Relaxed structures from a DFT study of F on C's site next to P on Si's site in SiC (P63mc); 4H polytype, on the hexagonal site of Si and the quasi-cubic site of C

They can include metastable forms, forms that only their symmetry keeps from distorting, and reference structures, such as a clean host or a free molecule. Many lattices were held, and may come from another functional. Learned potentials proposed many of the starting structures, and made any amorphous part.

A supercell with the defect (79 C, 1 F, 1 P and 79 Si atoms, charge +1, net moment 1 μB), relaxed in HSE06:
160
Lattice="-6.1558 10.6622 0 7.6948 -2.6655 -10.0772 -12.3116 -5.3311 0" pbc="T T T"
Si 0.008 -5.335 -10.074
Si -4.617 -2.681 -10.059
Si -1.521 -2.684 -10.053
Si 0.037 -0.002 -10.063
Si -7.695 2.665 -10.076
Si -1.515 2.679 -10.069
Si 1.549 2.668 -10.073
Si 3.077 5.333 -10.076
C -6.163 -5.323 -8.198
C -3.07 -5.325 -8.197
C -7.696 -2.66 -8.189
C -4.618 -2.667 -8.176
C -1.532 -2.67 -8.171
C 1.537 -2.666 -8.189
C 4.602 -2.663 -8.206
C -9.235 0.005 -8.181
C -6.15 0.005 -8.192
C -3.072 0.003 -8.208
C 0.006 0 -8.181
C 3.079 0.001 -8.187
C -10.781 2.67 -8.184
C -7.698 2.666 -8.18
C -4.617 2.657 -8.193
C -1.536 2.663 -8.186
C 1.541 2.668 -8.185
C -6.154 5.328 -8.184
C -3.078 5.327 -8.191
C -0.002 5.32 -8.205
Si -4.618 -6.191 -7.598
Si -3.076 -3.555 -7.551
Si 0.003 -3.558 -7.55
Si -6.162 -3.547 -7.559
Si -7.694 -0.886 -7.558
Si -4.612 -0.887 -7.562
Si -1.536 -0.889 -7.559
Si 1.542 -0.891 -7.555
Si 4.613 -0.888 -7.568
Si -9.235 1.778 -7.566
Si -6.158 1.778 -7.553
Si -3.076 1.773 -7.562
Si 0.003 1.777 -7.554
Si 3.078 1.779 -7.557
Si -7.694 4.445 -7.557
Si -4.616 4.438 -7.56
Si -1.542 4.439 -7.56
Si 1.536 4.442 -7.559
Si -3.088 7.104 -7.567
Si -0.033 7.091 -7.611
C -7.703 -6.219 -5.668
C -9.237 -3.551 -5.662
C -6.165 -3.543 -5.666
C -10.778 -0.885 -5.661
C -7.702 -0.878 -5.663
C -4.62 -0.887 -5.664
C -1.543 -0.889 -5.665
C 1.535 -0.889 -5.661
C -12.363 1.756 -5.73
C -6.172 1.781 -5.651
C -3.083 1.774 -5.667
C -0.002 1.778 -5.662
C -7.697 4.443 -5.658
C -4.619 4.438 -5.665
C -1.543 4.44 -5.664
C -10.782 4.476 -5.7
C -6.161 7.105 -5.659
C -3.098 7.103 -5.671
C -3.082 -3.563 -5.649
C -9.265 1.795 -5.625
Si -10.844 2.69 -5.318
Si -6.175 -5.31 -5.059
Si -1.575 7.996 -5.063
Si -7.702 -2.658 -5.041
Si -4.619 -2.665 -5.04
Si -1.54 -2.665 -5.037
Si -9.244 -0.004 -5.03
Si -6.158 0.002 -5.036
Si -3.079 0 -5.039
Si -0.004 0.001 -5.04
Si 3.07 0.005 -5.04
Si -7.701 2.683 -5.019
Si -4.617 2.666 -5.038
Si -1.542 2.662 -5.04
Si 1.536 2.666 -5.038
Si -9.227 5.324 -5.033
Si -6.15 5.332 -5.036
Si -3.081 5.328 -5.041
Si -0.006 5.326 -5.046
Si -4.629 7.997 -5.04
F -11.406 2.892 -3.658
C -7.689 -2.667 -3.152
C -12.323 -0.007 -3.154
C -3.079 -0.006 -3.151
C -0.001 0.001 -3.15
C -13.917 2.663 -3.158
C -4.602 2.664 -3.151
C -1.539 2.656 -3.152
C -3.076 5.331 -3.15
C -12.322 5.353 -3.161
C -4.638 7.996 -3.151
C -9.24 -5.328 -3.148
C -10.77 -2.662 -3.149
C -4.612 -2.681 -3.15
C -9.199 -0.024 -3.149
C -6.152 0.002 -3.148
C -7.663 2.695 -3.113
C -9.198 5.305 -3.121
C -6.143 5.332 -3.147
C -7.695 7.998 -3.15
Si -10.778 -4.438 -2.521
Si -7.711 -4.422 -2.516
Si -12.315 -1.784 -2.521
Si -9.222 -1.791 -2.513
Si -6.15 -1.781 -2.518
Si -3.076 -1.781 -2.523
Si -13.855 0.883 -2.515
Si -7.684 0.887 -2.505
Si -4.61 0.89 -2.522
Si -1.54 0.884 -2.523
P -9.167 3.547 -2.472
Si -15.437 3.559 -2.517
Si -6.117 3.566 -2.506
Si -3.068 3.552 -2.523
Si -12.515 3.653 -2.511
Si -10.762 6.209 -2.51
Si -7.671 6.227 -2.514
Si -4.612 6.223 -2.518
Si -6.164 8.89 -2.521
Si -10.744 0.723 -2.437
C -12.291 3.54 -0.67
C -10.769 -4.441 -0.623
C -12.308 -1.779 -0.626
C -9.22 -1.783 -0.622
C -6.15 -1.781 -0.622
C -13.841 0.884 -0.621
C -10.759 0.858 -0.577
C -7.69 0.889 -0.614
C -4.616 0.89 -0.628
C -1.538 0.888 -0.625
C -15.387 3.555 -0.621
C -9.177 3.57 -0.621
C -6.134 3.559 -0.616
C -3.072 3.557 -0.627
C -13.844 6.214 -0.621
C -10.761 6.212 -0.621
C -7.68 6.222 -0.625
C -4.609 6.224 -0.62
C -9.231 8.882 -0.628
C -6.152 8.889 -0.623
Si -10.766 -2.663 -0.008
Si -6.15 -0.003 -0.001
Si -3.083 0 -0.015
Si 0 0.002 -0.009
Si -13.852 2.654 -0.004
Si -10.746 2.654 -0.027
Si -4.605 2.664 0
Si -1.54 2.666 -0.011
Si -12.301 5.332 -0.003
Si -3.076 5.33 -0.001
Si -10.768 7.995 -0.003
Si -7.691 7.995 -0.012
